Relaxed crystal structures

Mo2Be3B2 (C2/m), relaxed in r2SCAN:
{"group": "C2/m", "cell": {"a": 8.091, "b": 3.136, "c": 5.257, "beta": 101.53}, "sites": [["Mo", "4i", 0.3746, 0, 0.6675], ["Be", "2a", 0, 0, 0], ["Be", "4i", 0.3151, 0, 0.1438], ["B", "4i", 0.0838, 0, 0.6396]]}

Ta3Mo2B2 (Cmmm), relaxed in r2SCAN:
{"group": "Cmmm", "cell": {"a": 3.173, "b": 18.313, "c": 3.245}, "sites": [["Ta", "2a", 0, 0, 0], ["Ta", "4i", 0, 0.1785, 0], ["Mo", "4j", 0, 0.4124, 0.5], ["B", "4j", 0, 0.2776, 0.5]]}

Hf18Mo8B3 (C2/m), relaxed in r2SCAN:
{"group": "C2/m", "cell": {"a": 14.866, "b": 8.56, "c": 8.52, "beta": 90.33}, "sites": [["Hf", "4i", 0.2029, 0, 0.0569], ["Hf", "4i", 0.2023, 0, 0.4459], ["Hf", "8j", 0.8968, 0.3082, 0.0549], ["Hf", "8j", 0.8972, 0.3054, 0.4439], ["Hf", "4i", 0.5406, 0, 0.2575], ["Hf", "8j", 0.7301, 0.19, 0.2516], ["Mo", "2a", 0, 0, 0], ["Mo", "2c", 0, 0, 0.5], ["Mo", "4i", 0.8896, 0, 0.2487], ["Mo", "8j", 0.5548, 0.3364, 0.2532], ["B", "4i", 0.3299, 0, 0.253], ["B", "2b", 0, 0.5, 0]]}

Zr18Mo8B3 (C2/m), relaxed in r2SCAN:
{"group": "C2/m", "cell": {"a": 15.019, "b": 8.676, "c": 8.605, "beta": 90.52}, "sites": [["Zr", "4i", 0.2023, 0, 0.0587], ["Zr", "4i", 0.2021, 0, 0.4454], ["Zr", "8j", 0.897, 0.3079, 0.0548], ["Zr", "8j", 0.8973, 0.3042, 0.4424], ["Zr", "4i", 0.5404, 0, 0.2585], ["Zr", "8j", 0.73, 0.1901, 0.2517], ["Mo", "2a", 0, 0, 0], ["Mo", "2c", 0, 0, 0.5], ["Mo", "4i", 0.8905, 0, 0.2484], ["Mo", "8j", 0.554, 0.3382, 0.2536], ["B", "4i", 0.3305, 0, 0.2529], ["B", "2b", 0, 0.5, 0]]}

Zr18Mo8B3 (C2/m), relaxed in PBEsol:
{"group": "C2/m", "cell": {"a": 14.812, "b": 8.592, "c": 8.514, "beta": 90.69}, "sites": [["Zr", "4i", 0.2027, 0, 0.0589], ["Zr", "4i", 0.2026, 0, 0.4447], ["Zr", "8j", 0.8964, 0.3073, 0.0547], ["Zr", "8j", 0.8972, 0.3034, 0.4417], ["Zr", "4i", 0.5396, 0, 0.2609], ["Zr", "8j", 0.7298, 0.1903, 0.2524], ["Mo", "2a", 0, 0, 0], ["Mo", "2c", 0, 0, 0.5], ["Mo", "4i", 0.8894, 0, 0.248], ["Mo", "8j", 0.5542, 0.3371, 0.2532], ["B", "4i", 0.3319, 0, 0.252], ["B", "2b", 0, 0.5, 0]]}

HfMoNiB2 (Imm2), relaxed in r2SCAN:
{"group": "Imm2", "cell": {"a": 3.235, "b": 4.673, "c": 7.35}, "sites": [["Ni", "2a", 0, 0, 0], ["Hf", "2b", 0, 0.5, 0.2073], ["Mo", "2b", 0, 0.5, 0.7954], ["B", "4d", 0, 0.1948, 0.4914]]}

Ta3MoNi2B4 (Pmm2), relaxed in r2SCAN:
{"group": "Pmm2", "cell": {"a": 3.234, "b": 4.629, "c": 7.207}, "sites": [["Ni", "1a", 0, 0, 0], ["Ni", "1d", 0.5, 0.5, 0.5036], ["Ta", "1b", 0, 0.5, 0.2063], ["Ta", "1c", 0.5, 0, 0.7083], ["Ta", "1c", 0.5, 0, 0.2967], ["Mo", "1b", 0, 0.5, 0.8009], ["B", "2g", 0, 0.2026, 0.5035], ["B", "2h", 0.5, 0.3026, 0.9987]]}

Ta3MoCo2B4 (Pmm2), relaxed in r2SCAN:
{"group": "Pmm2", "cell": {"a": 3.21, "b": 4.629, "c": 7.212}, "sites": [["Co", "1a", 0, 0, 0], ["Co", "1d", 0.5, 0.5, 0.5033], ["Ta", "1b", 0, 0.5, 0.2076], ["Ta", "1c", 0.5, 0, 0.71], ["Ta", "1c", 0.5, 0, 0.2942], ["Mo", "1b", 0, 0.5, 0.7974], ["B", "2g", 0, 0.2068, 0.5028], ["B", "2h", 0.5, 0.3001, 0.9984]]}

Ta3MoNi2B4 (Amm2), relaxed in r2SCAN:
{"group": "Amm2", "cell": {"a": 3.271, "b": 8.217, "c": 8.107}, "sites": [["Ta", "2a", 0, 0, 0], ["Ta", "4d", 0, 0.1824, 0.32], ["Mo", "2a", 0, 0, 0.6378], ["Ni", "4e", 0.5, 0.2495, 0.5713], ["B", "2b", 0.5, 0, 0.2129], ["B", "2b", 0.5, 0, 0.4333], ["B", "4e", 0.5, 0.108, 0.8145]]}

Ta3MoNi2B4 (Cm), relaxed in r2SCAN:
{"group": "Cm", "cell": {"a": 7.894, "b": 4.629, "c": 6.475, "beta": 114.22}, "sites": [["Ni", "2a", 0, 0, 0], ["Ni", "2a", 0.0012, 0, 0.4996], ["Ta", "2a", 0.7068, 0, 0.1056], ["Ta", "2a", 0.7056, 0, 0.5995], ["Mo", "2a", 0.299, 0, 0.3988], ["Ta", "2a", 0.2957, 0, 0.8967], ["B", "4b", 0.4998, 0.2003, 0.25], ["B", "4b", 0.4994, 0.1978, 0.7482]]}
